Relaxed structures: R-3m NaInSe2(10-14) on P-4m2 AlGaAs2(100) [zincblende (110)]

2 cells of NaInSe2(10-14) on 3 of AlGaAs2(100), with [1-210] along [010]; the film is strained by +2.6% and +0.4% in the plane and −0.5% along its normal. The learned potential PET-MAD placed the film on the substrate, for up to three pairs of terminations. DFT then relaxed up to 6 Å on each side of the interface, with the rest of the substrate held and the rest of the film rigid, and the same atoms of each slab alone.

The interface (18 Al, 36 As, 18 Ga, 16 In, 16 Na and 32 Se atoms), relaxed in r2SCAN+rVV10:
136
Lattice="3.9959 0 0 0 17.0156 0 0 0 60.48" pbc="T T F"
As 1.995 4.082 7.777
As 1.995 9.754 7.777
As 1.995 15.426 7.777
Ga 3.993 5.254 8.469
Ga 3.993 10.925 8.469
Ga 3.993 16.597 8.469
Al 1.998 2.847 9.908
Al 1.998 8.518 9.908
Al 1.998 14.19 9.908
As 3.994 1.431 10.026
As 3.994 7.103 10.026
As 3.994 12.775 10.026
As 2.001 4.216 11.98
Ga 0.004 5.654 12.024
As 2.001 9.888 11.98
Ga 0.004 11.325 12.024
As 2.001 15.56 11.98
Ga 0.004 16.997 12.024
As 0 1.421 14.002
Al 1.998 2.836 14.002
As 0 7.093 14.002
Al 1.998 8.508 14.002
As 0 12.765 14.002
Al 1.998 14.18 14.002
Ga 0 0 16
As 1.998 4.251 16
Ga 0 5.672 16
As 1.998 9.923 16
Ga 0 11.344 16
As 1.998 15.595 16
As 0 1.421 17.998
Al 1.998 2.836 17.998
As 0 7.093 17.998
Al 1.998 8.508 17.998
As 0 12.765 17.998
Al 1.998 14.18 17.998
Ga 0 0 19.996
As 1.998 4.251 19.996
Ga 0 5.672 19.996
As 1.998 9.923 19.996
Ga 0 11.344 19.996
As 1.998 15.595 19.996
As 0 1.421 21.994
Al 1.998 2.836 21.994
As 0 7.093 21.994
Al 1.998 8.508 21.994
As 0 12.765 21.994
Al 1.998 14.18 21.994
Ga 0 0 23.992
As 1.998 4.251 23.992
Ga 0 5.672 23.992
As 1.998 9.923 23.992
Ga 0 11.344 23.992
As 1.998 15.595 23.992
As 3.995 1.479 25.947
As 3.995 12.795 25.907
Al 1.998 14.146 25.931
Al 1.998 8.495 26.012
Al 1.998 2.899 26.081
As 0 7.035 26.066
Ga 3.995 16.872 27.738
As 1.998 10.107 27.858
Ga 0 11.491 27.945
As 1.997 15.524 27.914
Ga 0 5.67 28.167
As 1.998 4.203 28.268
As 3.995 1.09 29.784
Al 1.998 8.767 29.836
As 0 7.384 29.941
Al 1.997 14.09 29.909
Al 1.997 2.395 30.049
As 3.995 12.749 29.994
Se 1.998 9.8 32.116
In 3.995 0.009 32.215
Se 1.997 15.164 32.197
Se 1.997 2.1 32.555
In 3.995 7.879 32.614
Na 0 11.947 32.611
Na 3.995 4.091 32.695
Se 1.997 6.057 32.917
Se 3.995 16.703 35.129
Na 1.997 2.108 35.438
Se 3.995 8.251 35.353
Na 1.997 10.402 35.393
Se 3.995 12.909 35.396
In 1.997 14.851 35.403
In 1.997 6.245 35.52
Se 3.995 4.296 35.63
Se 1.996 6.258 38.197
Se 1.996 14.766 38.197
Na 3.995 0.076 38.281
In 3.995 4.332 38.279
Na 3.995 8.584 38.281
In 3.995 12.84 38.279
Se 1.999 2.403 38.365
Se 1.999 10.911 38.365
Se 3.994 4.297 41.05
Se 3.994 12.805 41.05
In 1.997 2.37 41.132
Na 1.998 6.623 41.134
In 1.997 10.878 41.132
Na 1.998 15.131 41.134
Se 0.001 0.442 41.218
Se 0.001 8.949 41.218
Se 1.996 2.335 43.902
Se 1.996 10.843 43.902
In 3.995 0.409 43.984
Na 3.995 4.661 43.986
In 3.995 8.917 43.984
Na 3.995 13.169 43.986
Se 1.999 6.988 44.07
Se 1.999 15.496 44.07
Se 3.994 0.374 46.755
Na 1.998 2.7 46.839
In 1.997 6.955 46.837
Se 3.994 8.882 46.755
Na 1.998 11.208 46.839
In 1.997 15.463 46.837
Se 0.001 5.026 46.923
Se 0.001 13.534 46.923
Se 1.999 3.045 49.633
Se 1.997 6.92 49.615
Se 1.999 11.553 49.633
Se 1.997 15.428 49.615
In 0.001 5.004 49.708
In 0.001 13.512 49.708
Na 0.001 0.725 49.754
Na 0.001 9.233 49.754
In 2.001 2.862 52.275
In 2.001 11.37 52.275
Se 3.994 4.833 52.461
Se 3.994 13.341 52.461
Na 2.004 7.246 52.558
Na 2.004 15.754 52.558
Se 0.005 1.104 52.745
Se 0.005 9.612 52.745

The strained slab of R-3m NaInSe2(10-14) alone (16 In, 16 Na and 32 Se atoms), relaxed in r2SCAN+rVV10:
64
Lattice="3.9959 0 0 0 17.0156 0 0 0 33.6" pbc="T T F"
Se 1.998 1.668 6.615
Se 1.998 10.179 6.618
Na 3.989 4.031 6.798
Na 3.994 12.535 6.802
Se 1.997 6.453 6.901
Se 1.995 14.957 6.902
In 3.995 8.422 7.085
In 3.995 16.928 7.084
Na 1.999 2.056 9.603
Na 1.998 10.565 9.607
Se 3.994 4.368 9.74
In 1.998 6.285 9.651
Se 0.001 8.245 9.727
Se 3.994 12.876 9.741
In 1.998 14.792 9.651
Se 0 16.752 9.728
Se 1.996 6.259 12.438
Se 1.996 14.767 12.438
Na 3.995 0.078 12.522
In 3.995 4.333 12.52
Na 3.995 8.585 12.522
In 3.995 12.841 12.52
Se 1.999 2.404 12.606
Se 1.999 10.912 12.606
Se 3.994 4.298 15.29
Se 3.994 12.806 15.29
In 1.997 2.372 15.372
Na 1.997 6.624 15.374
In 1.997 10.88 15.372
Na 1.997 15.132 15.374
Se 0.001 0.443 15.458
Se 0.001 8.951 15.458
Se 1.996 2.337 18.143
Se 1.996 10.844 18.143
In 3.995 0.41 18.225
Na 3.995 4.663 18.227
In 3.995 8.918 18.225
Na 3.995 13.17 18.227
Se 1.999 6.989 18.311
Se 1.999 15.497 18.311
Se 3.994 0.375 20.996
Se 3.994 8.883 20.996
Na 1.997 2.701 21.08
In 1.997 6.957 21.078
Na 1.997 11.209 21.08
In 1.997 15.464 21.078
Se 0.001 5.028 21.164
Se 0.001 13.535 21.164
Se 1.999 3.046 23.874
In 0 5.005 23.948
Se 1.997 6.922 23.856
Se 1.999 11.554 23.874
In 0 13.513 23.948
Se 1.997 15.43 23.856
Na 0.001 0.727 23.994
Na 0.001 9.235 23.994
In 2.001 2.864 26.516
In 2.001 11.372 26.516
Se 3.994 4.834 26.702
Se 3.994 13.342 26.702
Na 2.004 7.247 26.799
Na 2.004 15.755 26.799
Se 0.005 1.105 26.985
Se 0.005 9.613 26.985

The interface (18 Al, 36 As, 18 Ga, 16 In, 16 Na and 32 Se atoms), relaxed in r2SCAN+rVV10:
136
Lattice="3.9959 0 0 0 17.0156 0 0 0 60.48" pbc="T T F"
As 3.987 1.241 7.759
As 3.987 6.913 7.759
As 3.987 12.585 7.759
Al 1.989 2.427 8.416
Al 1.989 8.099 8.416
Al 1.989 13.771 8.416
Ga 0 0.022 9.906
Ga 0 5.694 9.906
Ga 0 11.366 9.906
As 1.997 4.26 9.998
As 1.997 9.932 9.998
As 1.997 15.604 9.998
As 3.993 1.405 11.973
Al 1.996 2.828 11.998
As 3.993 7.076 11.973
Al 1.996 8.499 11.998
As 3.993 12.748 11.973
Al 1.996 14.171 11.998
Ga 0 0 13.983
As 1.998 4.251 13.983
Ga 0 5.672 13.983
As 1.998 9.923 13.983
Ga 0 11.344 13.983
As 1.998 15.595 13.983
As 0 1.421 15.981
Al 1.998 2.836 15.981
As 0 7.093 15.981
Al 1.998 8.508 15.981
As 0 12.765 15.981
Al 1.998 14.18 15.981
Ga 0 0 17.979
As 1.998 4.251 17.979
Ga 0 5.672 17.979
As 1.998 9.923 17.979
Ga 0 11.344 17.979
As 1.998 15.595 17.979
As 0 1.421 19.977
Al 1.998 2.836 19.977
As 0 7.093 19.977
Al 1.998 8.508 19.977
As 0 12.765 19.977
Al 1.998 14.18 19.977
Ga 0 0 21.975
As 1.998 4.251 21.975
Ga 0 5.672 21.975
As 1.998 9.923 21.975
Ga 0 11.344 21.975
As 1.998 15.595 21.975
As 0 1.421 23.973
Al 1.998 2.836 23.973
As 0 7.093 23.973
Al 1.998 8.508 23.973
As 0 12.765 23.973
Al 1.998 14.18 23.973
As 1.996 4.269 25.906
Ga 3.994 5.633 25.913
As 1.996 9.984 25.932
As 1.995 15.537 26.045
Ga 3.993 16.996 25.981
Ga 3.994 11.405 26.052
Al 1.995 8.37 27.74
As 3.992 1.589 27.833
As 3.993 7.023 27.889
Al 1.994 2.969 27.953
As 3.99 12.723 28.216
Al 1.992 14.186 28.15
Ga 3.99 0.18 29.758
As 1.994 9.575 29.799
Ga 3.993 5.555 29.863
As 1.995 4.207 30.018
Ga 3.992 10.899 29.966
As 1.992 15.823 29.978
Se 3.99 1.295 32.083
Se 3.993 6.68 32.2
In 1.994 8.543 32.272
Se 3.992 10.603 32.562
Na 1.989 3.448 32.651
Na 1.994 12.619 32.653
In 1.992 16.45 32.655
Se 3.991 14.612 32.922
Se 1.994 8.219 35.16
Na 3.991 1.927 35.423
Se 1.994 4.422 35.405
In 3.992 6.363 35.401
Na 3.991 10.646 35.445
Se 1.993 16.796 35.378
In 3.991 14.775 35.53
Se 1.993 12.835 35.63
Se 3.992 6.284 38.206
Se 3.992 14.791 38.206
Na 1.995 0.102 38.29
In 1.995 4.357 38.288
Na 1.995 8.61 38.29
In 1.995 12.865 38.288
Se 3.994 2.428 38.374
Se 3.994 10.936 38.374
In 3.993 2.396 41.14
Se 1.994 4.322 41.058
Na 3.993 6.648 41.143
In 3.993 10.903 41.14
Se 1.994 12.83 41.058
Na 3.993 15.156 41.143
Se 1.996 0.467 41.227
Se 1.996 8.975 41.227
Se 3.992 2.361 43.911
Se 3.992 10.868 43.911
In 1.995 0.434 43.993
Na 1.995 4.687 43.995
In 1.995 8.942 43.993
Na 1.995 13.194 43.995
Se 3.994 7.013 44.079
Se 3.994 15.521 44.079
Se 1.994 0.399 46.764
Na 3.993 2.725 46.848
In 3.993 6.981 46.846
Se 1.994 8.907 46.764
Na 3.993 11.233 46.848
In 3.993 15.488 46.846
Se 1.996 5.052 46.932
Se 1.996 13.559 46.932
Se 3.994 3.07 49.642
Se 3.993 6.946 49.624
Se 3.994 11.578 49.642
Se 3.993 15.454 49.624
In 1.996 5.029 49.716
In 1.996 13.537 49.716
Na 1.996 0.751 49.763
Na 1.996 9.259 49.763
In 0.001 2.888 52.284
In 0.001 11.396 52.284
Se 1.994 4.858 52.47
Se 1.994 13.366 52.47
Na 0.003 7.271 52.567
Na 0.003 15.779 52.567
Se 2 1.129 52.753
Se 2 9.637 52.753
